Relaxed structures: Pnma PtSi(100) on Pm-3m BaZrO3(100)

5 cells of PtSi(100) on 6 of BaZrO3(100), with [021] along [012]; the film is strained by +3.3% and −4.5% in the plane and +1.1% along its normal. The learned potential PET-MAD placed the film on the substrate, for up to three pairs of terminations. DFT then relaxed up to 6 Å on each side of the interface, with the rest of the substrate held and the rest of the film rigid, and the same atoms of each slab alone.

The interface (30 Ba, 90 O, 50 Pt, 50 Si and 30 Zr atoms), relaxed in r2SCAN+rVV10:
250
Lattice="4.1947 8.3894 0 -8.3894 8.3894 0 0 0 48" pbc="T T F"
O 0.002 2.095 6.965
O -2.094 4.192 6.966
O -4.192 6.289 6.965
Zr -2.099 6.288 6.993
O 0.002 6.289 6.965
Zr 2.095 6.288 6.993
O -6.289 8.387 6.966
O -2.094 8.387 6.966
O 2.101 8.387 6.966
Zr -6.294 10.483 6.993
O -4.192 10.484 6.965
Zr -2.099 10.483 6.993
O 0.002 10.484 6.965
Zr 2.096 10.483 6.993
O -6.289 12.582 6.966
O -2.094 12.582 6.966
O -4.192 14.679 6.965
Zr -2.099 14.677 6.993
Ba -0.002 4.192 8.9
Ba -4.197 8.387 8.9
Ba -0.002 8.387 8.9
Ba 4.193 8.387 8.9
Ba -4.197 12.581 8.9
Ba -0.002 12.581 8.9
O -2.095 2.096 8.976
O -6.29 6.29 8.976
O -2.095 6.29 8.976
O 2.1 6.29 8.976
O -6.29 10.485 8.976
O -2.095 10.485 8.976
O 0.001 2.095 11.086
O -2.094 4.194 11.088
O -4.193 6.289 11.086
Zr -2.1 6.291 11.096
O 0.001 6.289 11.086
Zr 2.095 6.291 11.096
O -6.289 8.388 11.088
O -2.094 8.388 11.088
O 2.1 8.388 11.088
Zr -6.294 10.486 11.096
O -4.193 10.484 11.086
Zr -2.1 10.486 11.096
O 0.001 10.484 11.086
Zr 2.095 10.486 11.096
O -6.289 12.583 11.088
O -2.094 12.583 11.088
O -4.193 14.679 11.086
Zr -2.1 14.68 11.096
Ba 0 0 13.171
O -2.097 2.097 13.171
Ba -4.195 4.195 13.171
Ba 0 4.195 13.171
O -6.292 6.292 13.171
O -2.097 6.292 13.171
O 2.097 6.292 13.171
Ba -4.195 8.389 13.171
Ba 0 8.389 13.171
O -6.292 10.487 13.171
O -2.097 10.487 13.171
Ba -4.195 12.584 13.171
Zr -2.097 2.097 15.268
O 0 2.097 15.268
O -2.097 4.195 15.268
O 2.097 4.195 15.268
Zr -6.292 6.292 15.268
O -4.195 6.292 15.268
Zr -2.097 6.292 15.268
O 0 6.292 15.268
Zr 2.097 6.292 15.268
O -6.292 8.389 15.268
O -2.097 8.389 15.268
O 2.097 8.389 15.268
Zr -6.292 10.487 15.268
O -4.195 10.487 15.268
Zr -2.097 10.487 15.268
O 0 10.487 15.268
O -2.097 12.584 15.268
O -4.195 14.681 15.268
Ba 0 0 17.366
O -2.097 2.097 17.366
Ba -4.195 4.195 17.366
Ba 0 4.195 17.366
O -6.292 6.292 17.366
O -2.097 6.292 17.366
O 2.097 6.292 17.366
Ba -4.195 8.389 17.366
Ba 0 8.389 17.366
O -6.292 10.487 17.366
O -2.097 10.487 17.366
Ba -4.195 12.584 17.366
Zr -2.097 2.097 19.463
O 0 2.097 19.463
O -2.097 4.195 19.463
O 2.097 4.195 19.463
Zr -6.292 6.292 19.463
O -4.195 6.292 19.463
Zr -2.097 6.292 19.463
O 0 6.292 19.463
Zr 2.097 6.292 19.463
O -6.292 8.389 19.463
O -2.097 8.389 19.463
O 2.097 8.389 19.463
Zr -6.292 10.487 19.463
O -4.195 10.487 19.463
Zr -2.097 10.487 19.463
O 0 10.487 19.463
O -2.097 12.584 19.463
O -4.195 14.681 19.463
O -2.159 6.372 21.526
O 2.106 10.418 21.504
Ba -4.172 4.23 21.577
Ba -0.018 4.195 21.558
O 2.141 6.24 21.556
Ba -4.185 8.372 21.581
Ba -0.002 8.407 21.55
Ba 4.191 8.39 21.57
O -6.236 10.482 21.584
O -2.13 10.499 21.606
Ba -4.183 12.579 21.556
O -2.125 14.667 21.603
O -2.077 4.2 23.444
O 0.02 6.307 23.547
Zr -2.058 2.126 23.611
O 0.042 2.099 23.613
Zr 2.083 6.263 23.595
O 2.133 8.357 23.624
O -0.004 10.508 23.619
Zr -6.312 6.316 23.69
O -4.236 6.328 23.7
Zr -2.065 6.319 23.68
O -6.316 8.379 23.658
Zr -6.286 10.464 23.656
Zr -2.08 10.52 23.671
O -6.238 12.557 23.718
O -2.117 12.606 23.726
O -4.214 14.669 23.712
O -2.055 8.441 23.784
O -4.17 10.47 23.755
O -2.068 2.134 25.588
O -2.137 6.073 25.616
Ba 0.234 8.601 25.667
Ba -4.2 12.549 25.681
Ba -4.008 4.207 25.761
O 1.996 6.276 25.766
O -6.245 10.291 25.827
Ba -0.386 4.169 25.921
Ba -4.015 8.248 25.853
Ba 4.069 8.475 25.861
O -2.049 10.712 25.957
O -2.331 14.717 25.951
Si 1.975 5.917 27.359
Si -6.143 10.31 27.488
Si -2.052 10.96 27.646
Si -2.428 14.698 27.657
Si -1.339 7.723 28.09
Pt 1.584 3.849 28.555
Pt -1.129 13.008 28.634
Pt -5.959 8.339 28.713
Pt -4.151 10.629 28.815
Pt -4.657 14.324 28.812
Pt -2.581 3.743 28.902
Pt 2.505 9.191 28.923
Pt -0.393 9.854 28.858
Pt 0.56 6.602 28.983
Pt -3.392 7.062 29.008
Si -0.492 2.779 29.235
Si -3.98 16.455 29.555
Si -1.593 5.675 29.738
Si -3.244 12.658 29.698
Si -2.534 9.177 29.853
Si 1.826 5.192 30.64
Si -5.053 6.681 30.622
Si 0.938 8.469 30.587
Si -5.793 10.128 30.604
Si 0.053 11.718 30.608
Pt 0.793 3.074 31.364
Pt -6.78 8.086 31.575
Pt -1.758 13.037 31.594
Pt -4.428 14.151 31.64
Pt -1.932 4.089 31.732
Pt -0.051 6.37 31.674
Pt 3.12 9.097 31.735
Pt -0.901 9.683 31.68
Pt -3.608 10.75 31.651
Pt -2.799 7.388 31.757
Si -3.724 5.341 32.619
Si 2.205 7.076 32.632
Si -4.549 8.722 32.631
Si 1.36 10.416 32.624
Si -5.393 12.1 32.598
Si 0.523 1.172 33.438
Si -0.316 4.528 33.438
Si -1.155 7.884 33.438
Si -1.994 11.239 33.438
Si -2.833 14.595 33.438
Pt 1.467 3.233 34.42
Pt 0.628 6.589 34.42
Pt -6.083 8.267 34.42
Pt -0.211 9.945 34.42
Pt -1.049 13.301 34.42
Pt -2.536 3.863 34.482
Pt -3.375 7.219 34.482
Pt 2.497 8.897 34.482
Pt -4.214 10.575 34.482
Pt -5.053 13.93 34.482
Si -0.757 2.564 35.465
Si -1.596 5.92 35.465
Si -2.435 9.275 35.465
Si -3.274 12.631 35.465
Si -4.113 15.987 35.465
Si 1.8 5.096 36.314
Si -4.912 6.774 36.314
Si 0.961 8.452 36.314
Si -5.751 10.13 36.314
Si 0.122 11.807 36.314
Pt 0.843 3.057 37.199
Pt 0.003 6.413 37.199
Pt -6.708 8.091 37.199
Pt -0.835 9.769 37.199
Pt -1.674 13.124 37.199
Pt -1.869 4.096 37.287
Pt -2.708 7.452 37.287
Pt 3.165 9.13 37.287
Pt -3.547 10.808 37.287
Pt -4.386 14.164 37.287
Si -3.652 5.396 38.395
Si 2.221 7.074 38.395
Si -4.491 8.752 38.395
Si 1.382 10.43 38.395
Si -5.33 12.108 38.395
Si 0.511 1.146 39.159
Si -0.328 4.502 39.159
Si -1.167 7.858 39.159
Si -2.006 11.214 39.159
Si -2.845 14.569 39.159
Pt 1.374 3.152 40.045
Pt 0.535 6.508 40.045
Pt -6.176 8.186 40.045
Pt -0.304 9.864 40.045
Pt -1.143 13.22 40.045
Pt -2.504 3.897 40.161
Pt -3.343 7.253 40.161
Pt 2.53 8.931 40.161
Pt -4.182 10.609 40.161
Pt -5.021 13.964 40.161
Si -0.751 2.57 41.038
Si -1.59 5.925 41.038
Si -2.429 9.281 41.038
Si -3.268 12.637 41.038
Si -4.107 15.993 41.038

The strained slab of Pnma PtSi(100) alone (50 Pt and 50 Si atoms), relaxed in r2SCAN+rVV10:
100
Lattice="4.1947 8.3894 0 -8.3894 8.3894 0 0 0 26.88" pbc="T T F"
Si 0.512 1.167 6.866
Si -0.337 4.534 6.865
Si -1.171 7.895 6.87
Si -2.001 11.26 6.861
Si -2.867 14.6 6.852
Pt 1.421 3.199 7.753
Pt 0.588 6.561 7.756
Pt -6.123 8.218 7.757
Pt -0.245 9.925 7.754
Pt -1.098 13.296 7.753
Pt -2.435 3.972 7.918
Pt -3.27 7.336 7.919
Pt 2.602 8.996 7.914
Pt -4.106 10.691 7.915
Pt -4.96 14.042 7.915
Si -0.743 2.612 8.77
Si -1.578 5.974 8.772
Si -2.411 9.338 8.772
Si -3.257 12.692 8.772
Si -4.093 16.036 8.779
Si 1.719 5.041 9.519
Si -4.989 6.722 9.521
Si 0.884 8.398 9.518
Si -5.829 10.073 9.501
Si 0.038 11.759 9.508
Pt 0.777 2.97 10.644
Pt -0.065 6.328 10.649
Pt -0.901 9.685 10.65
Pt -1.742 13.039 10.648
Pt -1.926 4.023 10.745
Pt -2.769 7.375 10.749
Pt -6.774 8.007 10.653
Pt 3.106 9.056 10.746
Pt -3.603 10.733 10.745
Pt -4.446 14.088 10.746
Si -3.718 5.338 11.612
Si 2.154 7.019 11.611
Si -4.557 8.699 11.611
Si 1.316 10.376 11.61
Si -5.396 12.049 11.61
Si 0.528 1.166 12.461
Si -0.311 4.522 12.461
Si -1.15 7.878 12.461
Si -1.989 11.233 12.461
Si -2.828 14.589 12.461
Pt 1.472 3.227 13.444
Pt 0.633 6.583 13.444
Pt -6.078 8.261 13.444
Pt -0.205 9.939 13.444
Pt -1.045 13.295 13.444
Pt -2.531 3.857 13.506
Pt -3.37 7.213 13.506
Pt 2.502 8.89 13.506
Pt -4.209 10.568 13.506
Pt -5.048 13.924 13.506
Si -0.752 2.558 14.489
Si -1.591 5.913 14.489
Si -2.43 9.269 14.489
Si -3.269 12.625 14.489
Si -4.108 15.981 14.489
Si 1.805 5.09 15.338
Si -4.907 6.768 15.338
Si 0.966 8.446 15.338
Si -5.746 10.123 15.338
Si 0.127 11.801 15.338
Pt 0.848 3.051 16.223
Pt 0.008 6.407 16.223
Pt -6.703 8.085 16.223
Pt -0.83 9.763 16.223
Pt -1.669 13.118 16.223
Pt -1.864 4.09 16.311
Pt -2.703 7.446 16.311
Pt 3.17 9.124 16.311
Pt -3.542 10.802 16.311
Pt -4.381 14.158 16.311
Si -3.647 5.39 17.418
Si 2.226 7.068 17.418
Si -4.486 8.746 17.418
Si 1.387 10.424 17.418
Si -5.325 12.102 17.418
Si 0.516 1.14 18.183
Si -0.323 4.496 18.183
Si -1.162 7.852 18.183
Si -2.001 11.207 18.183
Si -2.84 14.563 18.183
Pt 1.379 3.146 19.069
Pt 0.54 6.502 19.069
Pt -6.171 8.18 19.069
Pt -0.299 9.858 19.069
Pt -1.138 13.214 19.069
Pt -2.499 3.891 19.184
Pt -3.338 7.247 19.184
Pt 2.535 8.925 19.184
Pt -4.177 10.602 19.184
Pt -5.016 13.958 19.184
Si -0.746 2.563 20.062
Si -1.585 5.919 20.062
Si -2.424 9.275 20.062
Si -3.263 12.631 20.062
Si -4.102 15.987 20.062

The interface (30 Ba, 90 O, 50 Pt, 50 Si and 30 Zr atoms), relaxed in r2SCAN+rVV10:
250
Lattice="4.1947 8.3894 0 -8.3894 8.3894 0 0 0 48" pbc="T T F"
O -2.106 6.287 7.025
O 2.089 6.287 7.025
O -6.301 10.481 7.025
O -2.106 10.481 7.025
O 2.089 10.481 7.025
O -2.106 14.676 7.025
Ba -4.188 4.197 7.175
Ba 0.007 4.197 7.175
Ba -8.383 8.392 7.175
Ba -4.188 8.392 7.175
Ba 0.007 8.392 7.175
Ba -4.188 12.586 7.175
Zr -2.097 2.097 9.066
O -0.001 2.091 9.092
O -2.099 4.192 9.092
O 2.095 4.192 9.092
Zr -6.291 6.291 9.066
O -4.196 6.285 9.092
Zr -2.097 6.291 9.066
O -0.001 6.285 9.092
Zr 2.098 6.291 9.066
O -6.294 8.387 9.092
O -2.1 8.387 9.092
O 2.095 8.387 9.092
Zr -6.291 10.486 9.066
O -4.196 10.48 9.092
Zr -2.097 10.486 9.066
O -0.001 10.48 9.092
O -2.099 12.582 9.092
O -4.196 14.675 9.092
Ba 0 -0.001 11.24
Ba -4.195 4.194 11.24
Ba 0 4.194 11.24
O -2.098 6.29 11.217
O 2.097 6.29 11.217
Ba -4.194 8.389 11.24
Ba 0 8.389 11.24
O -6.292 10.485 11.217
O -2.098 10.485 11.217
O 2.097 10.485 11.217
Ba -4.194 12.583 11.24
O -2.098 14.68 11.217
Zr -2.097 2.097 13.307
O 0 2.097 13.307
O -2.097 4.195 13.307
O 2.097 4.195 13.307
Zr -6.292 6.292 13.307
O -4.195 6.292 13.307
Zr -2.097 6.292 13.307
O 0 6.292 13.307
Zr 2.097 6.292 13.307
O -6.292 8.389 13.307
O -2.097 8.389 13.307
O 2.097 8.389 13.307
Zr -6.292 10.487 13.307
O -4.195 10.487 13.307
Zr -2.097 10.487 13.307
O 0 10.487 13.307
O -2.097 12.584 13.307
O -4.195 14.681 13.307
Ba 0 0 15.404
O -2.097 2.097 15.404
Ba -4.195 4.195 15.404
Ba 0 4.195 15.404
O -6.292 6.292 15.404
O -2.097 6.292 15.404
O 2.097 6.292 15.404
Ba -4.195 8.389 15.404
Ba 0 8.389 15.404
O -6.292 10.487 15.404
O -2.097 10.487 15.404
Ba -4.195 12.584 15.404
Zr -2.097 2.097 17.501
O 0 2.097 17.501
O -2.097 4.195 17.501
O 2.097 4.195 17.501
Zr -6.292 6.292 17.501
O -4.195 6.292 17.501
Zr -2.097 6.292 17.501
O 0 6.292 17.501
Zr 2.097 6.292 17.501
O -6.292 8.389 17.501
O -2.097 8.389 17.501
O 2.097 8.389 17.501
Zr -6.292 10.487 17.501
O -4.195 10.487 17.501
Zr -2.097 10.487 17.501
O 0 10.487 17.501
O -2.097 12.584 17.501
O -4.195 14.681 17.501
Ba 0 0 19.599
O -2.097 2.097 19.599
Ba -4.195 4.195 19.599
Ba 0 4.195 19.599
O -6.292 6.292 19.599
O -2.097 6.292 19.599
O 2.097 6.292 19.599
Ba -4.195 8.389 19.599
Ba 0 8.389 19.599
O -6.292 10.487 19.599
O -2.097 10.487 19.599
Ba -4.195 12.584 19.599
O -2.106 4.199 21.642
Zr -2.1 6.293 21.632
O -2.075 8.389 21.613
O -4.19 14.684 21.613
Zr -2.074 2.094 21.688
O 0.009 2.088 21.654
O 2.079 4.185 21.669
O -4.203 6.302 21.68
O 0.007 6.274 21.695
Zr 2.123 6.271 21.705
O -6.278 8.398 21.681
O 2.064 8.396 21.729
Zr -6.292 10.486 21.719
O -4.205 10.499 21.651
Zr -2.126 10.491 21.7
Zr -2.121 14.699 21.723
O -0.001 10.495 21.76
O -2.078 12.579 21.75
Ba -0.023 8.339 23.589
Ba 0.042 4.125 23.737
Ba -4.173 4.277 23.656
O -2.125 6.348 23.722
Ba -4.262 8.421 23.741
O -1.889 2.237 23.808
O 2.277 6.205 23.779
O -2.321 10.31 23.823
O -2.216 14.771 23.823
O -6.276 10.498 23.881
Ba -4.212 12.64 23.867
Ba -4.159 16.707 23.898
O -0.023 10.468 25.294
O -0.071 6.316 25.352
O -4.126 6.242 25.495
O 1.941 8.312 25.486
O -1.954 12.661 25.465
O 1.924 4.148 25.675
Zr -2.076 6.355 25.715
O -6.116 8.457 25.671
Zr 1.87 10.23 25.765
Zr -1.911 10.723 25.803
Zr 1.84 6.185 25.868
Zr -6.027 6.367 25.981
O -0.123 1.827 26.141
O -2.006 4.229 26.099
O -2.405 8.413 26.092
Zr -6.308 10.477 26.078
O -4.101 10.985 26.147
O -4.263 14.809 26.063
Si -4.274 14.878 27.75
Si -0.464 1.622 27.836
Si -1.886 4.469 27.779
Si -2.598 8.253 27.805
Si -3.831 11.464 27.77
Pt -1.018 6.613 28.584
Pt -2.671 13.41 28.638
Pt 1.33 9.423 28.725
Pt -1.892 10.334 28.677
Pt 1.961 6.043 28.76
Pt -4.724 7.501 28.796
Pt -7.494 8.412 28.789
Pt -0.038 3.653 28.927
Pt -3.958 4.076 28.878
Pt -5.757 10.862 28.928
Si -3.107 6.117 29.685
Si 2.889 7.978 29.684
Si -4.868 12.945 29.734
Si -3.995 9.525 29.756
Si -2.182 2.919 29.864
Si -0.54 8.691 30.172
Si -6.4 6.947 30.534
Si 0.312 5.456 30.571
Si -1.453 12.022 30.571
Si -7.308 10.357 30.652
Pt -1.51 6.718 31.514
Pt -2.31 9.907 31.521
Pt -3.221 13.338 31.535
Pt 2.476 6.056 31.633
Pt -8.211 8.291 31.609
Pt 1.654 9.353 31.632
Pt -0.649 3.308 31.687
Pt -3.402 4.33 31.7
Pt -4.235 7.651 31.656
Pt -5.054 11.014 31.69
Si 1.587 4.002 32.605
Si -5.191 5.628 32.586
Si 0.677 7.354 32.563
Si -5.985 8.97 32.609
Si -0.135 10.636 32.562
Si -0.939 1.446 33.403
Si -1.778 4.801 33.403
Si -2.617 8.157 33.403
Si -3.456 11.513 33.403
Si -4.295 14.869 33.403
Pt 0.006 3.507 34.385
Pt -3.998 4.137 34.447
Pt 1.875 5.814 34.447
Pt -0.833 6.863 34.385
Pt -4.837 7.492 34.447
Pt -7.545 8.541 34.385
Pt 1.036 9.17 34.447
Pt -1.672 10.219 34.385
Pt -5.676 10.848 34.447
Pt -2.511 13.574 34.385
Si -2.219 2.838 35.431
Si -3.058 6.193 35.431
Si 2.815 7.871 35.431
Si -3.897 9.549 35.431
Si -4.736 12.905 35.431
Si 0.338 5.37 36.279
Si -6.374 7.048 36.279
Si -0.501 8.725 36.279
Si -7.213 10.403 36.279
Si -1.34 12.081 36.279
Pt -0.619 3.331 37.164
Pt -1.458 6.687 37.164
Pt -8.17 8.364 37.164
Pt -2.297 10.042 37.164
Pt -3.136 13.398 37.164
Pt -3.331 4.37 37.252
Pt 2.542 6.048 37.252
Pt -4.17 7.726 37.252
Pt 1.703 9.404 37.252
Pt -5.008 11.082 37.252
Si 1.598 3.992 38.36
Si -5.114 5.67 38.36
Si 0.759 7.348 38.36
Si -5.953 9.026 38.36
Si -0.08 10.704 38.36
Si -0.951 1.42 39.124
Si -1.79 4.776 39.124
Si -2.629 8.132 39.124
Si -3.468 11.487 39.124
Si -4.307 14.843 39.124
Pt -0.088 3.426 40.01
Pt -0.927 6.782 40.01
Pt -7.638 8.46 40.01
Pt -1.765 10.138 40.01
Pt -2.604 13.493 40.01
Pt -3.966 4.171 40.126
Pt 1.907 5.849 40.126
Pt -4.805 7.527 40.126
Pt 1.068 9.204 40.126
Pt -5.644 10.882 40.126
Si -2.213 2.843 41.004
Si -3.052 6.199 41.004
Si 2.821 7.877 41.004
Si -3.891 9.555 41.004
Si -4.73 12.911 41.004
